Relaxed crystal structures

MnPd2Zn (I4/mmm), relaxed in PBE:
{"group": "I4/mmm", "cell": {"a": 4.072, "c": 7.049}, "sites": [["Mn", "2a", 0, 0, 0], ["Zn", "2b", 0, 0, 0.5], ["Pd", "4d", 0, 0.5, 0.25]]}

Mn3Pd2Pt (P4/mmm), relaxed in PBE:
{"group": "P4/mmm", "cell": {"a": 2.809, "c": 11.113}, "sites": [["Pt", "1c", 0.5, 0.5, 0], ["Mn", "2g", 0, 0, 0.166], ["Pd", "2h", 0.5, 0.5, 0.3339], ["Mn", "1b", 0, 0, 0.5]]}

Mn3IrPd2 (P4/mmm), relaxed in PBE:
{"group": "P4/mmm", "cell": {"a": 2.776, "c": 11.082}, "sites": [["Ir", "1c", 0.5, 0.5, 0], ["Mn", "2g", 0, 0, 0.1605], ["Pd", "2h", 0.5, 0.5, 0.3319], ["Mn", "1b", 0, 0, 0.5]]}

Mn3IrPd2 (P2/m), relaxed in PBE:
{"group": "P2/m", "cell": {"a": 4.622, "b": 2.767, "c": 6.687, "beta": 93.55}, "sites": [["Mn", "1a", 0, 0, 0], ["Mn", "2m", 0.329, 0, 0.6768], ["Ir", "1e", 0.5, 0.5, 0], ["Pd", "2n", 0.1746, 0.5, 0.3389]]}

Mn3NiPd2 (P4/mmm), relaxed in PBE:
{"group": "P4/mmm", "cell": {"a": 2.747, "c": 10.893}, "sites": [["Ni", "1c", 0.5, 0.5, 0], ["Mn", "2g", 0, 0, 0.1526], ["Pd", "2h", 0.5, 0.5, 0.326], ["Mn", "1b", 0, 0, 0.5]]}

Mn3IrPd2 (P4/mmm), relaxed in PBE:
{"group": "P4/mmm", "cell": {"a": 2.772, "c": 22.164}, "sites": [["Mn", "1a", 0, 0, 0], ["Ir", "2h", 0.5, 0.5, 0.0801], ["Mn", "2g", 0, 0, 0.1604], ["Pd", "2h", 0.5, 0.5, 0.2468], ["Mn", "2g", 0, 0, 0.3303], ["Pd", "2h", 0.5, 0.5, 0.4156], ["Mn", "1b", 0, 0, 0.5]]}
